Relaxed surfaces of Sr2Mg12Pt7 (P-6)

Miller indices refer to the conventional cell with roughly a = 10.9 Å, c = 4.2 Å. A slab's termination, or an adsorbate's site, needn't be the most stable one. Unless it was free, the lattice is the bulk crystal's, which may come from another functional.

A (0001) slab (24 Mg, 14 Pt and 4 Sr atoms), relaxed in RPBE with the first 21 atoms held:
42
Lattice="10.9895 0 0 -5.4948 9.5172 0 0 0 21.7701" pbc="T T F"
Sr 0 0 9.823
Mg 3.309 1.693 9.823
Mg 7.868 2.019 9.823
Pt 5.495 3.172 9.823
Mg 1.022 3.687 9.823
Pt -1.696 4.305 9.823
Mg 5.307 5.805 9.823
Pt 2.615 5.896 9.823
Mg -2.813 6.788 9.823
Mg 1.79 8.559 9.823
Pt -0.919 8.834 9.823
Pt 8.4 0.42 11.947
Mg 5.66 1.122 11.947
Pt 1.659 2.033 11.947
Mg -1.011 2.751 11.947
Mg 3.636 4.054 11.947
Mg 7.188 4.341 11.947
Sr 0 6.345 11.947
Pt 6.426 7.064 11.947
Mg 3.618 7.266 11.947
Mg -2.607 9.017 11.947
Pt 8.306 0.42 7.735
Pt 1.706 2.114 7.735
Mg -0.979 2.557 7.699
Pt 6.473 6.983 7.735
Mg 3.77 7.391 7.699
Mg -2.791 9.087 7.699
Sr 0 6.345 7.869
Mg 5.691 1.064 8.015
Mg 3.571 4.056 8.015
Mg 7.222 4.397 8.015
Pt 5.495 3.172 13.723
Sr 0 0 13.886
Pt -1.68 4.3 13.932
Pt 2.61 5.912 13.932
Pt -0.931 8.822 13.932
Mg 0.975 3.789 14.023
Mg -2.701 6.779 14.023
Mg 1.726 8.467 14.023
Mg 3.38 1.681 14.081
Mg 7.844 2.087 14.081
Mg 5.26 5.749 14.081

A (0001) slab (24 Mg, 14 Pt and 4 Sr atoms), relaxed in RPBE with the first 21 atoms held:
42
Lattice="10.9895 0 0 -5.4948 9.5172 0 0 0 21.7701" pbc="T T F"
Mg -0.979 2.557 6.449
Mg 3.77 7.391 6.449
Mg -2.791 9.087 6.449
Pt 8.306 0.42 6.485
Pt 1.706 2.114 6.485
Pt 6.473 6.983 6.485
Sr 0 6.345 6.619
Mg 5.691 1.064 6.765
Mg 3.571 4.056 6.765
Mg 7.222 4.397 6.765
Sr 0 0 8.573
Mg 3.309 1.693 8.573
Mg 7.868 2.019 8.573
Pt 5.495 3.172 8.573
Mg 1.022 3.687 8.573
Pt -1.696 4.305 8.573
Mg 5.307 5.805 8.573
Pt 2.615 5.896 8.573
Mg -2.813 6.788 8.573
Mg 1.79 8.559 8.573
Pt -0.919 8.834 8.573
Mg 5.701 0.601 10.663
Mg -0.994 2.712 10.742
Mg 3.165 4.279 10.663
Mg 7.618 4.637 10.663
Mg 3.643 7.301 10.742
Mg -2.649 9.022 10.742
Sr 0 6.345 10.777
Pt 8.414 0.399 10.858
Pt 1.633 2.031 10.858
Pt 6.437 7.087 10.858
Pt 5.495 3.172 11.281
Sr 0 0 12.745
Mg 3.681 1.858 12.683
Mg 7.54 2.259 12.683
Mg 5.263 5.4 12.683
Pt -1.671 4.284 12.793
Pt 2.621 5.928 12.793
Pt -0.949 8.823 12.793
Mg 0.978 3.793 12.903
Mg -2.699 6.774 12.903
Mg 1.721 8.467 12.903

A (0001) slab (24 Mg, 14 Pt and 4 Sr atoms), relaxed in RPBE with the first 21 atoms held:
42
Lattice="10.9895 0 0 -5.4948 9.5172 0 0 0 21.7701" pbc="T T F"
Mg 3.38 1.681 6.439
Mg 7.844 2.087 6.439
Mg 5.26 5.749 6.439
Mg 0.975 3.789 6.497
Mg -2.701 6.779 6.497
Mg 1.726 8.467 6.497
Sr 0 0 6.634
Pt -1.68 4.3 6.588
Pt 2.61 5.912 6.588
Pt -0.931 8.822 6.588
Pt 5.495 3.172 6.797
Pt 8.4 0.42 8.573
Mg 5.66 1.122 8.573
Pt 1.659 2.033 8.573
Mg -1.011 2.751 8.573
Mg 3.636 4.054 8.573
Mg 7.188 4.341 8.573
Sr 0 6.345 8.573
Pt 6.426 7.064 8.573
Mg 3.618 7.266 8.573
Mg -2.607 9.017 8.573
Sr 0 0 10.736
Mg 3.269 1.632 10.691
Mg 7.942 2.015 10.691
Pt 5.495 3.172 10.712
Mg 1.035 3.653 10.717
Mg 5.273 5.87 10.691
Mg -2.849 6.795 10.717
Mg 1.814 8.587 10.717
Pt -1.617 4.296 10.863
Pt 2.583 5.969 10.863
Pt -0.966 8.769 10.863
Mg 5.694 1.091 12.509
Mg 3.592 4.041 12.509
Mg 7.198 4.386 12.509
Sr 0 6.345 12.722
Pt 8.307 0.444 12.816
Pt 1.725 2.101 12.816
Pt 6.452 6.972 12.816
Mg -0.951 2.539 12.902
Mg 3.771 7.424 12.902
Mg -2.82 9.071 12.902

A (0001) slab with OH added as an adsorbate (1 H, 24 Mg, 1 O, 14 Pt and 4 Sr atoms), relaxed in RPBE with the first 21 atoms held:
44
Lattice="10.9895 0 0 -5.4948 9.5172 0 0 0 21.7701" pbc="T T F"
Mg -0.979 2.557 6.449
Mg 3.77 7.391 6.449
Mg -2.791 9.087 6.449
Pt 8.306 0.42 6.485
Pt 1.706 2.114 6.485
Pt 6.473 6.983 6.485
Sr 0 6.345 6.619
Mg 5.691 1.064 6.765
Mg 3.571 4.056 6.765
Mg 7.222 4.397 6.765
Sr 0 0 8.573
Mg 3.309 1.693 8.573
Mg 7.868 2.019 8.573
Pt 5.495 3.172 8.573
Mg 1.022 3.687 8.573
Pt -1.696 4.305 8.573
Mg 5.307 5.805 8.573
Pt 2.615 5.896 8.573
Mg -2.813 6.788 8.573
Mg 1.79 8.559 8.573
Pt -0.919 8.834 8.573
Mg 5.704 0.709 10.631
Mg 3.165 4.294 10.674
Mg 7.635 4.678 10.669
Pt 6.424 7.123 10.691
Mg 3.631 7.306 10.716
Mg -2.644 9.032 10.729
Mg -0.986 2.689 10.765
Sr -0.044 6.363 10.793
Pt 8.415 0.409 10.861
Pt 1.642 2.031 10.869
Pt 5.502 3.299 11.338
Mg 3.709 1.886 12.676
Mg 7.549 2.293 12.672
Pt -1.671 4.329 12.775
Mg 5.307 5.584 12.792
Pt 2.602 5.953 12.77
Pt -0.966 8.846 12.762
Sr 5.552 9.342 12.82
Mg 0.973 3.789 12.903
Mg 1.701 8.49 12.872
Mg -2.796 6.818 13.001
O 6.376 6.941 14.02
H 6.359 6.809 14.984

A (0001) slab with OH added as an adsorbate (1 H, 24 Mg, 1 O, 14 Pt and 4 Sr atoms), relaxed in RPBE with the first 21 atoms held:
44
Lattice="10.9895 0 0 -5.4948 9.5172 0 0 0 21.7701" pbc="T T F"
Mg 3.38 1.681 6.439
Mg 7.844 2.087 6.439
Mg 5.26 5.749 6.439
Mg 0.975 3.789 6.497
Mg -2.701 6.779 6.497
Mg 1.726 8.467 6.497
Sr 0 0 6.634
Pt -1.68 4.3 6.588
Pt 2.61 5.912 6.588
Pt -0.931 8.822 6.588
Pt 5.495 3.172 6.797
Pt 8.4 0.42 8.573
Mg 5.66 1.122 8.573
Pt 1.659 2.033 8.573
Mg -1.011 2.751 8.573
Mg 3.636 4.054 8.573
Mg 7.188 4.341 8.573
Sr 0 6.345 8.573
Pt 6.426 7.064 8.573
Mg 3.618 7.266 8.573
Mg -2.607 9.017 8.573
Pt -1.668 4.357 10.628
Mg 3.299 1.665 10.693
Mg 7.952 2.028 10.699
Mg 1.012 3.662 10.698
Mg 5.286 5.873 10.725
Mg -2.881 6.849 10.693
Mg 1.791 8.576 10.741
Sr -0.021 0.044 10.77
Pt 5.546 3.212 10.798
Pt 2.571 5.962 10.868
Pt -0.968 8.783 10.877
Mg 5.721 1.091 12.517
Mg 3.576 4.042 12.517
Mg 7.415 4.499 12.635
Pt 8.337 0.466 12.808
Pt 1.681 2.132 12.799
Sr -0.163 6.209 12.772
Pt 6.435 7.048 12.814
Mg 3.728 7.413 12.91
Mg -2.817 9.117 12.898
Mg -1.017 2.677 12.976
O -1.88 4.306 13.935
H -2.052 4.264 14.891
